Relaxed structures: amorphous Si64C20H8N8 at 2.580 g/cm³

A learned potential made each cell by melting and quenching, and DFT then relaxed it at 0 K.

A cell of the glass, at a fixed density (C21H9N9Si69), relaxed in r2SCAN+rVV10:
108
Lattice="11.4384 0 0 0 11.4384 0 0 0 11.4384" pbc="T T T"
Si 4.69 5.425 0.146
H 11.011 2.98 0.229
Si 2.307 5.29 0.228
C 0.022 10.347 0.681
Si 8.725 5.943 0.926
Si 7.681 3.741 1.001
Si 1.662 11.114 1.026
Si 0.408 8.503 1.135
N 1.578 1.538 1.215
Si 7.143 7.756 1.196
Si 4.99 0.182 1.45
Si 3.498 2.049 1.36
H 10.56 7.995 1.705
Si 8.073 9.881 1.812
N 10.24 1.111 1.965
Si 10.22 10.788 1.964
H 0.003 5.17 2.076
Si 5.764 4.711 2.214
Si 8.814 2.073 2.339
Si 1.448 5.345 2.431
Si 7.067 0.413 2.461
Si 0.286 1.831 2.536
H 0.095 3.279 2.53
N 2.13 10.679 2.603
Si 1.883 7.592 2.744
Si 6.104 6.948 3.127
Si 9.308 5.805 3.315
Si 3.668 11.249 3.341
Si 4.473 2.973 3.371
N 10.856 10.197 3.467
H 10.597 6.465 3.617
Si 3.935 7.583 3.75
Si 0.987 10.772 3.909
Si 9.323 3.621 4.146
C 0.732 1.172 4.214
Si 5.91 1.271 4.234
H 8.384 9.57 4.221
H 0.199 7.715 4.353
Si 1.964 4.315 4.586
Si 2.529 1.768 4.663
Si 9.649 10.192 4.69
Si 7.839 6.911 4.814
Si 7.184 3.121 4.896
Si 3.531 9.509 5.007
N 9.274 0.416 5.089
Si 3.605 5.864 5.296
C 1.68 9.867 5.385
Si 10.772 1.352 5.504
Si 5.119 4.09 5.576
Si 0.459 8.468 5.599
C 10.345 3.212 5.783
C 6.011 0.541 6.007
C 10.298 9.261 6.125
Si 7.913 0.525 6.218
Si 6.766 5.529 6.321
C 3.001 0.848 6.37
Si 0.507 4.121 6.378
Si 4.481 11.092 6.375
C 7.693 2.351 6.533
Si 9.123 7.879 6.562
Si 1.642 11.066 6.839
C 11.402 0.457 7.047
Si 9.068 3.246 7.196
C 4.734 3.222 7.276
Si 1.203 7.231 7.335
Si 6.139 1.989 7.378
Si 3.496 6.818 7.478
Si 10.249 10.472 7.534
Si 3.136 2.19 7.611
C 1.402 3.012 7.712
C 0.399 5.542 7.723
C 8.409 10.926 7.722
Si 7.75 9.056 8.049
H 4.804 10.836 7.998
C 6.332 5.847 8.134
Si 10.136 6.37 8.144
Si 8.163 5.154 8.315
Si 0.05 1.768 8.376
N 2.023 10.314 8.428
N 3.284 5.372 8.494
C 9.672 2.267 8.646
Si 4.873 4.612 8.557
Si 5.749 7.61 8.576
Si 1.718 4.529 8.765
Si 0.999 8.892 8.95
Si 8.452 0.851 9.058
C 6.599 1.412 9.203
C 10.776 9.738 9.185
C 3.535 1.383 9.308
Si 5.084 0.304 9.447
Si 2.224 0.091 9.684
Si 9.305 8.686 9.835
Si 9.023 3.633 9.897
C 0.61 0.995 9.995
C 5.081 3.992 10.285
Si 6.719 3.007 10.354
H 6.831 10.409 10.402
N 9.146 0.239 10.54
C 1.952 3.796 10.517
Si 10.217 6.667 10.503
Si 10.821 11.081 10.476
Si 3.61 2.839 10.57
Si 1.082 7.245 10.792
Si 5.374 7.784 10.959
Si 8.176 10.302 11.047
Si 4.405 10.153 11.149
N 2.687 10.685 11.147
Si 0.845 2.419 11.171

A cell of the glass, at a fixed density (C21H8N8Si66), relaxed in r2SCAN+rVV10:
103
Lattice="11.2732 0 0 0 11.2732 0 0 0 11.2732" pbc="T T T"
Si 9.611 2.174 0.166
C 10.158 5.849 0.202
Si 7.31 2.343 0.323
Si 9.431 7.565 0.428
Si 6.548 8.276 0.484
Si 1.12 8.442 0.547
Si 1.16 3.029 0.552
H 2.342 11.239 0.642
Si 7.349 10.582 0.843
Si 5.113 11.119 1.019
Si 5.195 2.263 1.357
C 10.742 3.048 1.393
C 10.702 8.634 1.354
C 7.872 7.434 1.475
Si 10.266 10.468 1.589
N 2.177 3.908 1.682
Si 1.664 5.579 1.776
Si 4.533 6.697 1.838
Si 10.16 4.85 1.873
Si 7.337 5.684 1.968
C 8.544 10.412 2.333
Si 4.874 9.19 2.408
N 0.034 0.268 2.621
C 2.889 6.629 2.627
Si 2.457 8.47 2.586
Si 10.869 2.024 2.947
C 5.751 5.771 2.922
C 0.114 5.879 2.854
Si 8.026 8.66 2.866
Si 10.906 7.729 3
C 8.619 4.861 3.077
H 2.835 1.849 3.17
Si 2.376 3.255 3.287
N 9.263 1.832 3.531
C 6.33 8.836 3.674
C 1 8.732 3.823
Si 8.707 0.233 3.888
Si 5.341 4.058 3.912
C 9.308 7.89 3.983
Si 0.395 10.532 4.007
H 3.803 0.263 4.098
C 0.648 3.232 4.112
Si 8.365 3.212 4.085
Si 5.93 7.09 4.291
C 3.546 4.244 4.362
Si 3.148 6.086 4.377
N 7.109 0.313 4.64
Si 0.284 5.108 4.587
Si 8.797 6.198 4.575
H 1.613 11.15 4.557
Si 6.462 2.006 4.746
N 4.336 7.218 4.989
C 10.046 10.675 4.999
Si 6.557 9.99 5.15
H 1.252 1.167 5.538
C 1.677 6.154 5.486
C 7.191 6.495 5.527
Si 9.422 8.991 5.502
Si 3.936 0.101 5.581
Si 1.162 8.004 5.576
Si 1.052 2.591 5.813
C 10.052 5.416 5.763
N 4.98 9.984 5.861
Si 3.202 3.441 6.084
Si 6.581 4.793 6.097
Si 8.944 3.906 6.188
Si 4.212 8.456 6.238
N 7.772 9.201 6.203
C 10.795 8.246 6.517
Si 4.944 1.957 6.57
C 2.434 8.851 6.638
Si 10.786 0.025 6.661
Si 1.969 10.731 6.736
Si 7.132 7.739 7.019
Si 2.6 5.415 7.117
Si 10.428 2.354 7.234
Si 10.437 6.571 7.245
Si 4.959 5.823 7.588
C 5.273 7.732 7.621
Si 11.028 9.423 7.978
H 1.502 2.006 8.289
Si 1.974 8.435 8.428
Si 4.425 1.176 8.744
Si 1.093 6.221 8.675
Si 2.189 0.741 8.755
Si 8.672 7.01 8.752
Si 7.328 2.04 9.09
Si 4.335 8.468 9.178
Si 9.475 3.024 9.278
Si 9.411 9.765 9.507
Si 5.309 4.952 9.727
Si 7.519 11.074 9.769
Si 5.206 10.55 9.902
Si 9.059 5.151 10.08
N 9.034 8.159 10.101
Si 5.147 2.717 10.261
H 1.1 3.81 10.553
Si 10.531 0.121 10.828
H 1.399 9.457 10.767
Si 4.79 6.875 10.85
Si 1.499 0.793 11.006
Si 0.738 6.244 11.012
Si 7.144 4.628 11.185

A cell of the glass, at a fixed density (C21H9N9Si69), relaxed in r2SCAN+rVV10:
108
Lattice="11.4384 0 0 0 11.4384 0 0 0 11.4384" pbc="T T T"
Si 7.585 8.918 0.117
N 2.96 8.618 0.163
Si 1.641 9.754 0.284
Si 1.25 3.861 0.395
Si 8.8 1.545 0.484
C 5.892 8.101 0.526
Si 2.542 7.008 0.61
Si 7.879 10.941 1.109
H 3.725 2.61 1.165
Si 10.918 1.186 1.388
Si 6.492 4.836 1.598
Si 7.305 2.698 1.755
Si 5.797 11.426 1.866
Si 9.921 6.385 1.987
Si 0.757 6.831 2.075
Si 8.597 8.242 2.16
H 7.614 5.511 2.296
Si 3.772 5.985 2.326
H 11.294 2.26 2.382
Si 5.692 8.319 2.441
Si 4.418 2.813 2.468
C 5.918 1.691 2.573
Si 1.701 4.796 2.61
C 8.669 10.066 2.623
C 5.002 4.612 2.706
Si 1.317 9.747 2.868
Si 10.332 10.886 2.916
N 4.346 7.474 3.14
N 7.191 7.649 3.071
C 5.635 10.088 3.207
C 1.045 7.992 3.525
Si 8.291 3.258 3.764
C 2.431 10.769 3.906
Si 9.631 5.128 3.988
Si 10.714 8.527 3.99
Si 7.43 10.158 4.099
Si 9.27 1.141 4.266
Si 6.283 1.508 4.417
Si 1.685 0.849 4.506
Si 4.243 10.568 4.451
Si 3.482 2.242 4.556
Si 5.334 4.605 4.568
Si 7.338 7.183 4.735
C 6.711 3.286 4.908
Si 1.967 4.764 4.949
Si 4.283 7.521 4.921
C 7.698 0.357 4.959
Si 1.947 7.165 4.991
N 8.719 6.148 5.117
C 4.685 0.873 5.156
C 5.735 6.316 5.32
C 3.668 3.938 5.392
Si 11.164 1.637 5.479
Si 11.23 4.056 5.495
C 7.593 8.895 5.552
N 10.697 8.798 5.672
C 4.485 9.228 5.825
Si 0.689 8.334 6.589
Si 9.197 8.933 6.572
Si 7.104 3.184 6.716
Si 9.011 5.732 6.805
Si 6.175 9.283 6.795
Si 7.856 0.362 6.879
N 10.365 4.642 6.908
Si 4.902 0.852 6.988
Si 3.983 3.781 7.229
Si 5.981 6.059 7.171
Si 10.809 0.217 7.326
N 8.1 1.979 7.297
N 5.355 2.582 7.432
C 7.491 4.875 7.449
Si 3.407 9.319 7.416
H 2.283 6.159 7.48
C 9.232 10.603 7.519
C 6.238 11.095 7.59
C 9.274 7.376 7.76
H 2.821 3.133 7.904
Si 1.132 10.292 7.906
C 4.642 5.223 7.996
C 6.231 7.788 7.987
Si 3.043 0.072 8.263
Si 11.263 4.126 8.346
Si 1.284 5.827 8.545
Si 11.081 7.472 8.493
Si 11.072 1.889 8.972
Si 7.828 7.543 8.963
Si 4.592 8.035 8.958
Si 5.803 2.679 9.222
Si 7.552 4.382 9.268
Si 6.262 0.356 9.411
Si 9.35 10.147 9.379
Si 4.4 5.828 9.662
Si 0.113 9.332 9.834
H 7.636 0.23 9.914
N 8.138 8.975 9.9
Si 9.162 2.753 9.978
H 4.533 2.953 9.97
C 7.701 6.08 10.214
H 9.324 11.35 10.231
Si 2.361 5.376 10.496
Si 2.643 0.189 10.626
Si 10.677 4.361 10.684
H 10.056 7.395 10.845
Si 0.942 1.705 11.007
Si 4.562 9.02 11.026
Si 9.35 6.113 11.181
Si 4.818 11.293 11.222
Si 6.107 6.281 11.269

A cell of the glass, at a fixed density (C21H8N8Si66), relaxed in r2SCAN+rVV10:
103
Lattice="11.2732 0 0 0 11.2732 0 0 0 11.2732" pbc="T T T"
Si 4.122 8.894 0.016
Si 0.931 10.641 0.156
Si 1.097 7.329 0.381
N 4.406 10.606 0.37
Si 8.502 7.921 0.512
Si 5.441 4.701 0.561
H 10.573 1.778 0.869
C 8.321 0.258 1.272
Si 7.228 6.027 1.343
Si 7.009 1.598 1.36
Si 2.097 1.844 1.466
Si 1.576 4.149 1.465
H 3.935 6.942 1.526
Si 8.621 4.099 1.676
C 4.128 8.015 1.677
Si 5.379 11.204 1.688
Si 10.013 0.722 1.772
C 0.041 10.612 1.791
Si 2.468 8.764 2.048
N 6.287 9.746 2.031
Si 10.76 4.991 2.055
C 1.061 7.591 2.239
C 8.966 8.712 2.221
Si 10.838 8.877 2.459
Si 7.851 10.247 2.551
Si 4.318 4.443 2.663
N 2.61 5.058 2.662
Si 5.563 8.37 2.777
Si 1.254 0.227 2.945
C 6.698 6.903 2.949
Si 3.728 2.211 3.114
C 4.745 0.641 3.362
Si 8.117 2.451 3.381
C 2.367 10.032 3.447
C 9.667 1.335 3.525
Si 8.36 7.529 3.528
Si 1.581 6.252 3.57
C 0.042 5.177 3.997
Si 5.942 5.546 4.035
N 11.023 8.829 4.163
Si 3.956 10.503 4.291
Si 6.254 1.103 4.402
Si 9.571 5.745 4.398
C 7.401 10.932 4.37
Si 11.272 1.523 4.49
C 5.097 8.998 4.49
Si 1.403 8.954 4.742
Si 7.827 4.245 4.835
Si 9.074 0.27 5.044
C 2.356 7.301 5.017
Si 2.844 3.183 5.154
Si 0.478 3.693 5.192
H 3.514 4.514 5.17
C 8.205 8.419 5.182
Si 4.214 7.678 5.41
Si 9.845 9.357 5.355
Si 6.708 9.532 5.399
N 5.226 6.264 5.48
H 3.562 10.912 5.674
N 5.686 1.44 6.076
Si 8.448 6.866 6.142
Si 0.546 0.537 6.635
Si 4.143 2.04 6.75
Si 6.333 6.175 6.833
Si 0.413 9.519 6.765
H 8.035 0.795 7.005
Si 2.351 7.28 6.978
N 3.868 8.165 7.055
Si 10.496 3.743 7.344
Si 8.064 4.173 7.27
C 6.332 9.97 7.278
Si 6.585 0.622 7.378
H 2.46 5.881 7.49
Si 2.643 0.53 7.712
H 7.478 2.876 7.718
C 1.105 8.223 7.983
Si 4.68 9.256 8.177
Si 8.784 7.309 8.313
Si 7.968 9.474 8.275
Si 10.791 1.651 8.368
Si 11.004 7.153 8.703
C 3.257 10.399 8.856
Si 3.846 2.864 9.006
Si 5.649 6.568 9.106
Si 0.121 4.941 9.193
Si 1.672 9.392 9.35
Si 9.689 11.003 9.269
Si 7.751 5.461 9.406
Si 1.644 1.895 9.453
Si 6.419 1.49 9.658
C 5.276 8.377 9.818
Si 4.109 5.032 9.947
N 4.669 1.608 9.988
C 11.187 10.035 10.002
H 10.307 4.711 10.211
Si 3.651 0.266 10.4
Si 7.018 9.036 10.351
Si 10.541 8.279 10.64
Si 1.908 5.301 10.693
Si 7.852 11.141 10.766
Si 7.203 3.345 11.033
C 2.017 0.895 11.063
C 2.181 8.954 11.211

A cell of the glass, at a fixed density (C21H8N8Si66), relaxed in r2SCAN+rVV10:
103
Lattice="11.2732 0 0 0 11.2732 0 0 0 11.2732" pbc="T T T"
Si 8.574 1.543 0.199
H 1.444 4.343 0.237
C 10.672 5.139 0.178
Si 7.2 6.03 0.309
H 6.852 8.321 0.325
Si 0.084 6.96 0.438
Si 1.435 9.892 0.375
Si 4.588 8.071 0.526
Si 0.137 2.312 0.619
Si 3.714 1.878 0.76
C 6.401 7.587 1.026
Si 2.246 7.71 1.233
Si 6.974 0.002 1.256
H 7.46 4.019 1.512
N 10.209 7.878 1.506
C 9.756 2.46 1.581
Si 9.732 4.422 1.631
Si 9.872 9.676 1.615
C 7.968 4.98 1.683
Si 3.357 5.286 1.728
H 6.368 2.931 1.892
Si 1.863 1.789 2.074
Si 5.591 1.71 2.225
C 7.964 10.013 2.34
Si 1.335 10.893 2.468
Si 7.026 8.362 2.651
C 10.744 10.816 2.946
C 10.682 5.259 3.056
Si 10.033 7.059 3.055
Si 10.018 1.448 3.23
Si 1.363 5.064 3.162
Si 5.018 5.219 3.323
Si 7.484 5.411 3.441
Si 1.718 7.866 3.536
C 8.198 7.189 3.649
Si 1.429 2.914 4
Si 2.863 9.798 3.964
N 8.537 1.231 4.15
Si 5.073 8.957 4.053
C 11.189 7.962 4.189
Si 7.898 10.874 4.153
Si 4.914 1.786 4.51
C 10.939 2.519 4.529
C 2.022 6.264 4.476
Si 10.67 9.757 4.527
Si 10.201 4.346 4.657
C 8.304 4.313 4.756
Si 3.629 5.568 5.152
Si 5.724 10.913 5.165
Si 8.153 2.489 5.324
C 8.917 9.789 5.265
Si 3.225 3.111 5.414
Si 8.378 7.975 5.373
Si 2.171 0.143 5.534
Si 0.55 6.689 5.502
C 0.456 10.592 5.845
Si 4.682 7.537 5.927
N 11.029 5.189 5.973
Si 6.12 2.702 6.305
Si 10.81 1.959 6.367
Si 7.301 4.777 6.41
N 9.264 2.596 6.74
C 10.816 0.142 6.834
Si 6.76 7.028 6.828
Si 1.276 9.327 6.911
Si 9.131 10.503 7.011
C 0.511 7.68 7.059
Si 9.896 7.667 7.131
N 0.692 2.868 7.309
H 8.049 0.167 7.405
Si 3.458 8.893 7.488
Si 5.261 10.761 7.508
Si 2.438 2.583 7.554
Si 0.188 4.503 7.554
H 9.464 6.432 7.779
Si 8.692 3.662 8.011
Si 2.757 0.409 8.294
N 1.511 5.349 8.341
C 9.245 9.041 8.267
Si 5.44 1.77 8.374
Si 5.04 5.459 8.484
Si 0.396 11.133 8.515
N 10.085 4.558 8.622
Si 1.29 7.042 8.633
Si 2.96 4.434 8.825
N 2.81 7.897 8.827
Si 7.745 7.991 8.826
Si 5.834 9.246 9.2
H 7.717 5.759 9.31
Si 4.335 7.387 9.575
Si 10.613 9.128 9.58
Si 7.325 2.672 9.721
Si 9.952 5.832 9.844
C 11.191 7.348 9.876
C 8.199 6.497 9.981
H 0.593 3.885 10.066
Si 5.933 4.456 10.426
Si 10.59 0.582 10.526
Si 3.175 0.023 10.623
C 0.464 4.044 11.137
Si 3.773 4 11.064
C 10.739 10.091 11.225
Si 5.225 10.277 11.188
